Computed properties of Cr3Al4In4 (Cm)

Cr3Al4In4 was built from Cr3Al8 (C2/m; itself a constructed crystal) by replacing 50% of the Al by In in an ordered pattern.

r2SCAN: meta-GGA DFT (our DFT code), gave the structure
HSE06: hybrid DFT (our DFT code), relaxed for itself
PBEsol: plane-wave DFT (our DFT code), relaxed for itself

Computing times, on virtual CPUs of a shared AMD EPYC server
Method | k-points | One run
r2SCAN (our DFT code) | 9×9×3 | 3.6 min on 2 CPUs
PBEsol (our DFT code) | 9×9×3 | 3.1 min on 1 CPU
r2SCAN+SOC (VASP) | 9×9×3 | not given
MS1 (VASP) | 9×9×3 | not given
r2SCAN+rVV10 (our DFT code) | 9×9×3 | 94 s on 2 CPUs
HSEsol (our DFT code) | 9×9×3 | 1.8 min on 16 CPUs
HSE06 (our DFT code) | 9×9×3 | 1.9 min on 16 CPUs
PBEsol+DMFT (w2dynamics) | 10×10×4 | not given
One run is the wall time to compute the 11-atom cell from scratch, at fixed geometry with those k-points, plus any analysis of its bands, orbitals and charges, which differs between methods. DMFT's k-points and times are for primitive cells, which can have fewer atoms, and one run covers its bands and all the iterations of its loop.

r2SCAN tends to overstate a metal's moments. HSE06 tends to make a metal's bands too wide and its moments too large, so a GGA is often nearer to measurement. Bulk Cr3Al4In4 was computed with parallel spins. At its relaxed geometry under PBEsol, the lower of two antiparallel starts ends about 85 meV per magnetic atom lower, so the moment, gap and stability given are not the ground state's. That test may not hold for r2SCAN, which finds much larger moments.

data_Cr3Al4In4
_symmetry_space_group_name_H-M 'Cm'
_symmetry_Int_Tables_number 8
_cell_length_a 9.47
_cell_length_b 4.029
_cell_length_c 10.685
_cell_angle_alpha 90
_cell_angle_beta 102.01
_cell_angle_gamma 90
loop_
_atom_site_label
_atom_site_fract_x
_atom_site_fract_y
_atom_site_fract_z
Al1 0.8155 0 0.7043
Al2 0.1899 0 0.279
Al3 0.7287 0 0.1006
In1 0.2745 0 0.9113
In2 0.628 0 0.4559
Al4 0.365 0 0.541
In3 0.5399 0 0.8119
In4 0.4578 0 0.1855
Cr1 0.0107 0 0.0111
Cr2 0.8966 0 0.3601
Cr3 0.0933 0 0.6392

Formation energy (eV/atom): r2SCAN gives 0.136, HSE06 gives 0.093, PBEsol gives 0.223
Spin moment per atom (μB): r2SCAN gives 0.87, HSE06 gives 1.06, PBEsol gives 0.56
Volume per atom (Å³): r2SCAN gives 18.12, HSE06 gives 19.30, PBEsol gives 16.84
Bulk modulus (GPa): r2SCAN gives 55, PBEsol gives 86

It has no band gap in r2SCAN. It has none in HSEsol or HSE06 either. Dynamical mean-field theory (PBEsol+DMFT in w2dynamics; U = 4.5 eV and J = 0.7 eV on Cr d) describes the paramagnet at 600 K. Such results depend on U and J. The paramagnet is a bad metal, in which d electrons of Cr scatter too strongly to form quasiparticles, so it has no mass enhancement. It has unscreened d moments of up to 3.6 μB.

At 0 K, PBEsol finds no imaginary vibration at the zone centre. In r2SCAN it is unstable against its elements.